Relaxed structures: R-3m PtCoO2(01-12) on Pmn21 Cu2HgSiSe4(010)

6 cells of PtCoO2(01-12) on 2 of Cu2HgSiSe4(010), with [20-2-1] along [001]; the film is strained by +4.3% and −3.0% in the plane and −0.2% along its normal. The learned potential PET-MAD placed the film on the substrate, for up to three pairs of terminations. DFT then relaxed up to 6 Å on each side of the interface, with the rest of the substrate held and the rest of the film rigid, and the same atoms of each slab alone.

The interface (30 Co, 32 Cu, 16 Hg, 60 O, 30 Pt, 64 Se and 16 Si atoms), relaxed in r2SCAN+rVV10:
248
Lattice="6.5741 0 0 0 16.0053 0 0 0 50.4" pbc="T T F"
Se 0.906 2.204 6.695
Se 0.906 5.802 6.697
Se 0.906 10.207 6.695
Se 0.906 13.805 6.697
Se 4.384 3.998 7.424
Se 4.384 12 7.424
Cu 3.06 2.074 7.568
Cu 3.062 5.92 7.564
Cu 3.06 10.077 7.568
Cu 3.062 13.922 7.564
Si 0.088 4.004 7.833
Si 0.088 12.007 7.833
Hg 0.127 0.005 7.989
Hg 0.127 8.008 7.989
Se 3.989 7.999 8.129
Se 3.989 16.002 8.129
Hg 3.29 3.996 9.959
Hg 3.29 11.998 9.959
Se 0.615 4.004 10.083
Se 0.615 12.007 10.083
Si 3.332 -0.001 10.316
Si 3.332 8.002 10.316
Se 1.048 0 10.513
Se 1.048 8.002 10.513
Cu 0.007 2.009 11.261
Cu 0.007 5.994 11.261
Cu 0.007 10.011 11.261
Cu 0.007 13.997 11.261
Se 4.195 1.814 11.392
Se 4.195 6.189 11.392
Se 4.195 9.817 11.392
Se 4.195 14.191 11.392
Se 0.908 2.187 13.505
Se 0.908 5.815 13.505
Se 0.908 10.19 13.505
Se 0.908 13.818 13.505
Cu 3.294 1.993 13.637
Cu 3.294 6.01 13.637
Cu 3.294 9.995 13.637
Cu 3.294 14.013 13.637
Se 4.335 4.001 14.407
Se 4.335 12.004 14.407
Si 0.053 4.001 14.623
Si 0.053 12.004 14.623
Se 3.908 0 14.818
Hg 6.564 0 14.807
Se 3.908 8.003 14.818
Hg 6.564 8.003 14.807
Se 0.621 4.001 16.851
Hg 3.277 4.001 16.862
Se 0.621 12.004 16.851
Hg 3.277 12.004 16.862
Si 3.34 0 17.046
Si 3.34 8.003 17.046
Se 1.048 0 17.262
Se 1.048 8.003 17.262
Cu 0.007 2.009 18.033
Cu 0.007 5.994 18.033
Cu 0.007 10.011 18.033
Cu 0.007 13.997 18.033
Se 4.195 1.814 18.164
Se 4.195 6.189 18.164
Se 4.195 9.817 18.164
Se 4.195 14.191 18.164
Se 0.908 2.187 20.277
Se 0.908 5.815 20.277
Se 0.908 10.19 20.277
Se 0.908 13.818 20.277
Cu 3.294 1.993 20.409
Cu 3.294 6.01 20.409
Cu 3.294 9.995 20.409
Cu 3.294 14.013 20.409
Se 4.335 4.001 21.179
Se 4.335 12.004 21.179
Si 0.053 4.001 21.395
Si 0.053 12.004 21.395
Se 3.908 0 21.59
Hg 6.564 0 21.579
Se 3.908 8.003 21.59
Hg 6.564 8.003 21.579
Se 0.621 4.001 23.624
Hg 3.277 4.001 23.634
Se 0.621 12.004 23.624
Hg 3.277 12.004 23.634
Si 3.34 0 23.818
Si 3.34 8.003 23.818
Se 1.048 0 24.034
Se 1.048 8.003 24.034
Cu 0.007 2.009 24.805
Cu 0.007 5.994 24.805
Cu 0.007 10.011 24.805
Cu 0.007 13.997 24.805
Se 4.195 1.814 24.936
Se 4.195 6.189 24.936
Se 4.195 9.817 24.936
Se 4.195 14.191 24.936
Se 0.908 2.187 27.05
Se 0.908 5.815 27.05
Se 0.908 10.19 27.05
Se 0.908 13.818 27.05
Cu 3.277 10.009 27.146
Cu 3.271 13.991 27.134
Cu 3.303 2.109 27.174
Cu 3.31 5.986 27.191
Se 4.337 12.008 27.882
Si 0.046 11.993 28.127
Se 3.869 0.002 28.203
Si 0.031 4.013 28.199
Se 4.3 4.035 28.154
Hg 6.531 0.026 28.336
Se 3.974 8.062 28.289
Hg 0.053 8.006 28.411
Se 0.628 11.813 30.331
Hg 3.216 12.104 30.276
Se 0.674 3.812 30.428
Si 3.232 15.93 30.39
Si 3.515 8.211 30.534
Hg 3.387 4.56 30.809
Se 1.268 7.797 30.776
Se 0.979 15.77 30.835
Cu 6.258 1.737 31.119
Se 3.898 1.816 31.385
Se 4.907 6.677 31.449
Cu 0.077 9.736 31.432
Se 4.304 10.068 31.631
Cu 6.545 13.703 31.568
Se 4.192 14.21 31.599
Cu 1.166 5.593 31.962
O 2.932 7.911 33.369
O 1.845 10.612 33.391
O 0.75 13.26 33.41
O 5.203 2.635 33.52
O 4.064 5.164 33.498
O 6.219 15.948 33.492
Co 4.488 6.973 33.828
Co 3.417 9.677 33.844
Co 2.292 12.33 33.932
Co 1.189 15.027 33.936
Co 0.117 1.677 33.973
Pt 3.489 1.771 33.971
Co 5.608 4.342 34.002
Pt 2.351 4.384 33.985
Pt 1.272 7.074 33.999
Pt 0.188 9.72 33.992
Pt 5.655 12.357 34.004
Pt 4.543 15.063 34.036
O 1.747 0.812 34.414
O 6.106 6.152 34.438
O 5.019 8.786 34.39
O 3.917 11.465 34.419
O 2.806 14.14 34.438
O 0.65 3.47 34.453
O 4.076 6.847 35.714
O 2.978 9.501 35.707
O 1.885 12.171 35.747
O 0.791 14.847 35.75
O 6.277 1.509 35.771
O 5.182 4.174 35.784
Co 1.285 0.618 36.249
Co 4.559 8.614 36.219
Co 3.468 11.275 36.238
Pt 4.565 0.624 36.278
Co 0.191 3.291 36.269
Pt 3.471 3.277 36.279
Pt 2.382 5.962 36.288
Co 5.654 5.969 36.25
Pt 1.285 8.623 36.284
Pt 0.186 11.289 36.29
Co 2.367 13.951 36.251
Pt 5.661 13.967 36.291
O 1.767 2.394 36.783
O 0.668 5.073 36.788
O 6.141 7.737 36.778
O 5.048 10.395 36.776
O 3.952 13.067 36.78
O 2.859 15.734 36.777
O 0.807 0.424 38.073
O 6.285 3.094 38.084
O 5.188 5.763 38.078
O 4.093 8.429 38.063
O 2.998 11.094 38.071
O 1.902 13.763 38.077
Co 1.291 2.204 38.594
Pt 4.578 2.204 38.594
Co 0.195 4.871 38.594
Pt 3.483 4.872 38.594
Pt 2.387 7.54 38.594
Co 5.674 7.539 38.594
Pt 1.291 10.207 38.594
Co 4.578 10.206 38.594
Pt 0.196 12.875 38.594
Co 3.482 12.874 38.594
Co 2.386 15.541 38.594
Pt 5.674 15.542 38.594
O 2.869 1.311 39.111
O 1.773 3.979 39.111
O 0.677 6.646 39.111
O 6.156 9.314 39.111
O 5.06 11.981 39.111
O 3.964 14.649 39.111
O 0.817 2.007 40.4
O 6.295 4.674 40.4
O 5.2 7.342 40.4
O 4.104 10.009 40.4
O 3.008 12.677 40.4
O 1.913 15.345 40.4
Co 2.389 1.111 40.935
Pt 5.681 1.11 40.889
Co 1.294 3.778 40.935
Pt 4.585 3.778 40.889
Co 0.198 6.446 40.935
Pt 3.49 6.445 40.889
Pt 2.394 9.113 40.889
Co 5.676 9.114 40.935
Pt 1.298 11.78 40.889
Co 4.581 11.781 40.935
Pt 0.203 14.448 40.889
Co 3.485 14.449 40.935
O 3.97 0.217 41.431
O 2.874 2.885 41.431
O 1.778 5.552 41.431
O 0.682 8.22 41.431
O 6.161 10.887 41.431
O 5.065 13.555 41.431
O 1.934 0.917 42.773
O 0.838 3.584 42.773
O 6.316 6.252 42.773
O 5.221 8.919 42.773
O 4.125 11.587 42.773
O 3.029 14.254 42.773
Pt 0.194 0 43.177
Co 3.584 0.06 43.231
Co 2.489 2.728 43.231
Pt 5.672 2.668 43.177
Pt 4.576 5.335 43.177
Co 1.393 5.395 43.231
Pt 3.481 8.003 43.177
Co 0.297 8.063 43.231
Pt 2.385 10.67 43.177
Co 5.776 10.73 43.231
Pt 1.289 13.338 43.177
Co 4.68 13.398 43.231
O 4.008 1.808 43.737
O 2.912 4.475 43.737
O 1.817 7.143 43.737
O 0.721 9.81 43.737
O 6.199 12.478 43.737
O 5.104 15.145 43.737

The strained slab of R-3m PtCoO2(01-12) alone (30 Co, 60 O and 30 Pt atoms), relaxed in r2SCAN+rVV10:
120
Lattice="6.5741 0 0 0 16.0053 0 0 0 24" pbc="T T F"
O 5.107 2.572 6.843
O 4.011 5.24 6.843
O 2.916 7.907 6.843
O 1.82 10.575 6.843
O 0.724 13.242 6.843
O 6.202 15.91 6.843
Co 0.048 1.65 7.354
Pt 3.438 1.724 7.416
Co 5.526 4.318 7.355
Pt 2.342 4.391 7.416
Co 4.431 6.985 7.355
Pt 1.246 7.059 7.416
Pt 0.15 9.726 7.416
Co 3.335 9.653 7.355
Co 2.239 12.321 7.355
Pt 5.629 12.394 7.416
Co 1.143 14.988 7.355
Pt 4.533 15.061 7.416
O 1.696 0.797 7.828
O 0.6 3.465 7.828
O 6.079 6.132 7.828
O 4.983 8.8 7.828
O 3.888 11.467 7.828
O 2.792 14.135 7.828
O 6.242 1.499 9.164
O 5.147 4.167 9.164
O 4.051 6.835 9.164
O 2.955 9.502 9.164
O 1.859 12.17 9.164
O 0.764 14.837 9.164
Co 1.252 0.612 9.653
Pt 4.54 0.618 9.699
Co 0.157 3.279 9.653
Pt 3.444 3.286 9.699
Co 5.635 5.947 9.653
Pt 2.348 5.953 9.699
Pt 1.253 8.621 9.699
Co 4.539 8.615 9.653
Pt 0.157 11.288 9.699
Co 3.443 11.282 9.653
Co 2.348 13.95 9.653
Pt 5.636 13.956 9.699
O 1.737 2.392 10.19
O 0.641 5.06 10.19
O 6.12 7.727 10.19
O 5.024 10.395 10.19
O 3.928 13.063 10.19
O 2.832 15.73 10.19
O 0.777 0.416 11.484
O 6.256 3.084 11.484
O 5.16 5.751 11.484
O 4.065 8.419 11.484
O 2.969 11.086 11.484
O 1.873 13.754 11.484
Co 1.261 2.193 12.001
Pt 4.548 2.194 12.001
Co 0.165 4.861 12.001
Pt 3.453 4.862 12.001
Pt 2.357 7.529 12.001
Co 5.644 7.529 12.001
Pt 1.261 10.197 12.001
Co 4.548 10.196 12.001
Pt 0.166 12.864 12.001
Co 3.452 12.864 12.001
Co 2.357 15.531 12.001
Pt 5.644 15.532 12.001
O 2.839 1.301 12.519
O 1.743 3.968 12.519
O 0.647 6.636 12.519
O 6.126 9.303 12.519
O 5.03 11.971 12.519
O 3.934 14.639 12.519
O 0.787 1.997 13.807
O 6.266 4.664 13.807
O 5.17 7.332 13.807
O 4.074 9.999 13.807
O 2.979 12.667 13.807
O 1.883 15.334 13.807
Co 2.36 1.101 14.342
Pt 5.651 1.1 14.296
Co 1.264 3.768 14.342
Pt 4.556 3.768 14.296
Co 0.168 6.436 14.342
Pt 3.46 6.435 14.296
Pt 2.364 9.103 14.296
Co 5.647 9.103 14.342
Pt 1.268 11.77 14.296
Co 4.551 11.771 14.342
Pt 0.173 14.438 14.296
Co 3.455 14.438 14.342
O 3.94 0.207 14.838
O 2.844 2.874 14.838
O 1.748 5.542 14.838
O 0.653 8.209 14.838
O 6.131 10.877 14.838
O 5.035 13.545 14.838
O 1.904 0.906 16.18
O 0.808 3.574 16.18
O 6.287 6.242 16.18
O 5.191 8.909 16.18
O 4.095 11.577 16.18
O 2.999 14.244 16.18
Co 3.555 0.05 16.638
Co 2.459 2.718 16.638
Pt 5.642 2.657 16.584
Pt 4.546 5.325 16.584
Co 1.363 5.385 16.638
Pt 3.451 7.992 16.584
Co 0.268 8.053 16.638
Pt 2.355 10.66 16.584
Co 5.746 10.72 16.638
Pt 1.26 13.328 16.584
Co 4.65 13.388 16.638
Pt 0.164 15.995 16.584
O 3.978 1.797 17.145
O 2.882 4.465 17.145
O 1.787 7.133 17.145
O 0.691 9.8 17.145
O 6.17 12.468 17.145
O 5.074 15.135 17.145
